Relaxed point defects in Sc4Hf3O12 (P-1)

Each is one defect in a periodic cell, named by the atoms that it adds and removes. Nearby atoms may have rearranged, and its site needn't be the most stable one. Unless it was free, the lattice is the bulk crystal's, which may come from another functional.

Co in place of one Sc atom (CoHf18O72Sc23, charge +3, atomic moments summing to 2.9 μB), loosely relaxed in r2SCAN:
114
Lattice="-7.1892 6.068 -0.0024 1.984 2.3596 -11.8184 -4.0895 -12.127 0.0025" pbc="T T T"
O -2.802 -8.769 -11.394
O -3.839 -2.815 -11.4
O -7.737 -1.309 -11.357
O -1.703 -1.218 -11.385
O -4.965 3.326 -11.356
O -2.712 4.784 -11.375
Sc 0.373 -1.756 -11.206
Sc -0.658 4.105 -11.161
Sc -5.789 -2.229 -11.064
O -7.036 1.217 -10.819
O -5.933 -4.399 -10.735
Hf 1.277 1.327 -10.708
O -0.776 1.657 -10.748
Hf -3.887 -4.816 -10.58
Hf -4.886 1.37 -10.564
O -4.654 -0.599 -10.184
O -3.394 -6.648 -9.897
O -5.488 5.556 -9.948
Sc -2.794 -1.727 -9.742
Sc -3.758 4.35 -9.664
Sc -1.679 -7.841 -9.609
O -8.622 -3.871 -9.411
O -2.466 -3.833 -9.426
O -3.484 2.227 -9.423
O -0.151 -2.335 -9.269
O -1.266 3.793 -9.184
O -6.451 -2.327 -9.12
Hf -0.569 -4.274 -8.869
Hf -6.721 -4.316 -8.798
Hf -1.526 1.799 -8.843
O -4.707 -4.783 -8.473
O -1.931 -0.221 -8.54
O -5.742 1.334 -8.522
O -6.989 -6.312 -8.43
O -7.996 -0.236 -8.417
O 0.4 1.286 -8.385
Sc -5.588 -0.777 -8.066
Sc -6.503 5.257 -8.067
Sc -4.445 -6.877 -8.023
O -3.784 -1.911 -7.849
O -4.748 4.12 -7.773
O -2.664 -8.038 -7.745
Sc -3.427 -3.805 -7.054
O -1.287 -4.067 -6.985
Sc -9.579 -3.87 -7.001
Sc -4.464 2.233 -7.015
O -7.445 -4.15 -6.903
O -2.326 1.904 -6.938
Hf -2.556 -0.575 -6.607
Hf -7.633 -6.706 -6.517
Hf -8.675 -0.647 -6.516
O -3.336 -5.87 -6.367
O -6.645 -1.328 -6.356
O -0.5 -1.27 -6.407
O -4.427 0.198 -6.397
O -5.586 -7.412 -6.347
O -5.4 6.23 -6.313
O -4.887 -3.901 -5.475
O -2.667 -2.366 -5.5
O -5.972 2.2 -5.508
O -3.866 -9.963 -5.446
O -8.795 -2.417 -5.386
O -3.67 3.636 -5.424
Hf -0.62 -3.029 -5.311
Hf -6.735 -3.103 -5.243
Hf -1.65 2.947 -5.235
O -8.024 0.423 -4.861
O -1.859 0.406 -4.868
Sc -4.782 -5.954 -4.809
O -6.927 -5.699 -4.831
Sc 0.279 0.128 -4.801
Sc -5.87 0.17 -4.801
O -4.505 -7.845 -3.991
O -5.527 -1.738 -4.047
O -6.609 4.326 -4.042
Sc -2.79 -9.035 -3.794
Sc -3.73 -2.926 -3.789
Sc -4.861 3.156 -3.768
O -4.529 1.105 -3.484
O -3.513 -5.041 -3.377
O -1.284 -3.423 -3.387
O -9.699 -4.986 -3.325
O -7.291 -3.522 -3.315
O -2.192 2.561 -3.289
Hf -2.631 0.556 -2.964
Hf -7.676 -5.517 -2.929
Hf -1.517 -5.363 -2.924
O -8.843 -1.455 -2.782
O -7.962 -7.526 -2.602
O -2.871 -1.428 -2.628
O -6.768 0.205 -2.449
O -0.675 0.188 -2.366
O -5.771 -5.935 -2.28
Sc -6.45 -1.923 -2.237
Sc -5.574 -8.01 -2.119
Sc -7.607 4.162 -2.142
O -4.77 -3.133 -1.9
O -5.863 2.909 -1.869
O -3.685 -9.094 -1.708
O -8.477 -1.801 -1.403
O -8.475 -5.292 -1.055
O -2.294 -5.145 -1.069
Hf -10.524 -5.026 -1.148
Hf -4.337 -4.935 -1.133
O -3.476 0.678 -1.05
Hf -5.497 1.084 -1.071
Sc -8.619 -7.889 -0.636
Sc -3.525 -1.718 -0.642
O -6.54 -8.461 -0.362
O -1.467 -2.326 -0.437
O -5.591 -1.072 -0.412
O -6.414 5.119 -0.439
Co -2.806 -8.084 -0.319
O -4.238 -7.031 -0.304

Co in place of one Sc atom (CoHf36O144Sc47, charge -1, atomic moments summing to 2.9 μB), relaxed in r2SCAN:
228
Lattice="-0.9508 -8.4246 11.82 8.2224 -12.133 0.004 9.2947 3.6995 11.8183" pbc="T T T"
O 7.462 -11.163 0.407
O 2.492 -3.64 0.427
O 4.416 -6.851 1.064
O 6.887 -8.99 1.887
Sc 8.637 -10.207 2.148
O 8.967 -12.286 2.226
O 3.939 -4.635 2.622
Hf 2.586 -0.555 2.95
Hf 3.645 -6.626 2.951
O 2.294 -2.579 3.313
O 5.609 -7.133 3.404
Sc 5.91 -9.238 3.777
Sc 4.827 -3.134 3.759
O 6.608 -4.307 4.039
O 7.661 -10.412 4.055
Co 7.867 -12.271 4.843
Sc 6.903 -6.205 4.789
O 10.063 -12.616 4.872
O 2.879 -6.448 4.869
O 9.035 -6.431 4.859
Hf 1.636 -2.89 5.235
Hf 8.842 -9.112 5.262
O 10.879 -9.78 5.434
O 4.722 -9.729 5.435
O 3.68 -3.635 5.438
O 7.981 -14.326 5.491
O 6.999 -8.245 5.476
O 5.956 -2.174 5.471
O 5.41 -6.238 6.337
O 4.388 -0.181 6.334
O 6.432 -12.317 6.412
O 8.733 -10.802 6.437
O 1.523 -4.711 6.381
O 7.679 -4.749 6.385
Hf 10.709 -11.571 6.562
Hf 4.602 -11.498 6.57
Hf 9.716 -5.451 6.563
Hf 3.548 -5.408 6.553
O 9.523 -8.021 6.94
Sc 6.542 -14.35 7.015
Sc 5.5 -8.284 7.015
Sc 11.647 -8.316 7.023
O 3.364 -8.03 6.952
Sc 4.472 -2.217 7.018
O 2.34 -1.921 6.968
O 6.819 -16.252 7.786
O 5.784 -10.165 7.791
O 11.93 -10.204 7.782
O 4.76 -4.109 7.78
Sc 7.56 -11.369 8.047
Sc 0.384 -5.271 8.047
Sc 5.487 0.785 8.045
Sc 6.532 -5.282 8.051
O 0.642 -7.366 8.405
O 6.79 -7.371 8.412
O 12.943 -7.389 8.411
O 5.76 -1.306 8.415
O 7.822 -13.46 8.45
O 3.956 -11.911 8.476
O 10.114 -11.928 8.501
O 9.086 -5.853 8.475
O 2.932 -5.841 8.464
O 8.06 0.215 8.473
Hf 9.791 -13.939 8.892
Hf 2.604 -7.861 8.867
Hf 8.757 -7.878 8.86
Hf 7.728 -1.801 8.869
O 9.517 -15.932 9.209
O 2.321 -9.853 9.196
O 8.469 -9.863 9.203
O 14.627 -9.863 9.19
O 7.442 -3.794 9.192
O 10.684 -8.276 9.447
O 9.656 -2.211 9.444
O 5.557 -14.34 9.469
O 4.529 -8.261 9.456
O 3.502 -2.211 9.46
Sc 5.839 -16.446 9.694
Sc 4.804 -10.374 9.692
Sc 10.951 -10.386 9.689
Sc 3.768 -4.314 9.692
Sc 9.926 -4.318 9.686
O 7.59 -17.645 9.937
O 6.549 -11.582 9.943
O 12.71 -11.583 9.941
O 5.523 -5.508 9.936
O 11.676 -5.52 9.934
Hf 6.966 -13.422 10.708
Hf -0.231 -7.352 10.709
Hf 12.084 -7.359 10.703
Hf 5.934 -7.35 10.706
Hf 4.899 -1.288 10.708
Hf 11.058 -1.291 10.7
O 9.021 -13.719 10.776
O 1.826 -7.64 10.754
O 7.986 -7.64 10.752
O 14.135 -7.647 10.75
O 6.952 -1.586 10.756
Sc 8.886 -16.31 11.189
Sc 1.696 -10.225 11.18
Sc 7.854 -10.236 11.178
Sc 14.008 -10.236 11.176
Sc 6.822 -4.166 11.175
Sc 12.976 -4.174 11.176
O 6.988 -15.465 11.399
O 9.911 -10.852 11.394
O 3.758 -10.849 11.386
O 5.956 -9.39 11.39
O 12.106 -9.398 11.391
O 2.726 -4.789 11.389
O 8.877 -4.784 11.383
O 4.923 -3.331 11.397
O 11.077 -3.337 11.387
O 7.836 1.281 11.378
O 4.468 -7.451 12.249
O 10.619 -7.459 12.25
O 12.812 -6.007 12.249
O 9.585 -1.399 12.236
O 8.725 -18.137 12.259
O 5.496 -13.527 12.255
O 11.653 -13.524 12.254
O 7.694 -12.068 12.256
O 13.852 -12.071 12.254
O 6.664 -5.998 12.251
Sc 3.6 -12.682 12.46
Sc 9.754 -12.683 12.469
Sc 2.559 -6.627 12.465
Sc 8.72 -6.619 12.459
Sc 14.871 -6.628 12.462
Sc 7.689 -0.55 12.461
Hf 5.518 -15.573 12.941
Hf 11.674 -15.569 12.941
O 9.623 -15.278 12.887
Hf 4.483 -9.496 12.937
Hf 10.647 -9.498 12.939
Hf 16.788 -9.504 12.941
O 2.444 -9.195 12.874
O 8.59 -9.2 12.879
O 14.725 -9.197 12.871
Hf 9.61 -3.434 12.93
O 7.556 -3.139 12.88
O 4.9 -11.337 13.7
O 11.054 -11.34 13.706
O 3.862 -5.274 13.704
O 10.012 -5.275 13.698
O 8.987 0.778 13.679
Sc 6.646 -12.542 13.949
Sc 5.615 -6.469 13.947
Sc 10.736 -0.408 13.943
Sc 12.81 -12.537 13.954
Sc 11.773 -6.48 13.952
O 6.915 -14.651 14.194
O 13.075 -14.646 14.194
O 5.888 -8.576 14.188
O 12.048 -8.584 14.197
O 11.011 -2.513 14.183
O 9.13 -13.062 14.445
O 8.097 -6.99 14.442
O 14.241 -6.983 14.446
O 7.064 -0.918 14.443
O 1.947 -6.99 14.451
Hf 8.843 -15.059 14.776
Hf 7.815 -8.982 14.766
Hf 14.001 -8.981 14.777
Hf 6.784 -2.907 14.767
O 8.525 -17.076 15.176
O 10.814 -15.545 15.225
O 7.491 -11.004 15.162
O 13.646 -10.997 15.168
O 3.629 -9.474 15.211
O 9.781 -9.477 15.22
O 15.976 -9.471 15.159
O 6.463 -4.934 15.159
O 12.578 -4.933 15.162
O 8.752 -3.398 15.219
Sc 11.064 -17.639 15.592
Sc 10.035 -11.57 15.583
Sc 16.208 -11.535 15.588
Sc 9.002 -5.494 15.58
O 9.76 -0.58 15.849
O 11.814 -12.737 15.858
O 4.633 -6.663 15.854
O 10.771 -6.673 15.856
Sc 12.103 -14.63 16.617
Sc 4.912 -8.557 16.607
Sc 11.082 -8.562 16.608
Sc 10.044 -2.466 16.612
O 14.238 -14.904 16.689
O 7.053 -8.826 16.684
O 13.22 -8.825 16.692
Hf 6.861 -11.408 17.074
Hf 13.015 -11.414 17.076
Hf 5.827 -5.337 17.069
Hf 11.976 -5.344 17.075
O 15.041 -12.112 17.249
O 12.185 -16.676 17.297
O 8.894 -12.094 17.26
O 11.155 -10.604 17.291
O 7.861 -6.031 17.254
O 10.121 -4.529 17.287
O 10.623 -14.681 18.164
O 12.882 -13.19 18.199
O 9.591 -8.612 18.162
O 5.699 -7.109 18.2
O 11.846 -7.113 18.195
O 8.558 -2.539 18.156
Hf 14.919 -13.871 18.384
Hf 7.732 -7.805 18.382
Sc 9.674 -10.654 18.844
O 7.537 -10.382 18.77
O 13.682 -10.411 18.776
Sc 8.642 -4.584 18.843
O 6.506 -4.316 18.765
O 9.966 -12.547 19.599
O 8.936 -6.479 19.594
Sc 11.742 -13.72 19.874
Sc 10.715 -7.648 19.873
O 10.965 -9.741 20.237
O 14.279 -14.276 20.294
Hf 13.962 -16.297 20.687
Hf 12.935 -10.235 20.689
O 12.642 -12.227 21.016
O 7.672 -4.562 21.248
Sc 7.948 -6.669 21.509
O 9.698 -7.88 21.748
O 12.157 -10.017 22.58
O 14.082 -13.218 23.209
O 9.086 -5.699 23.172
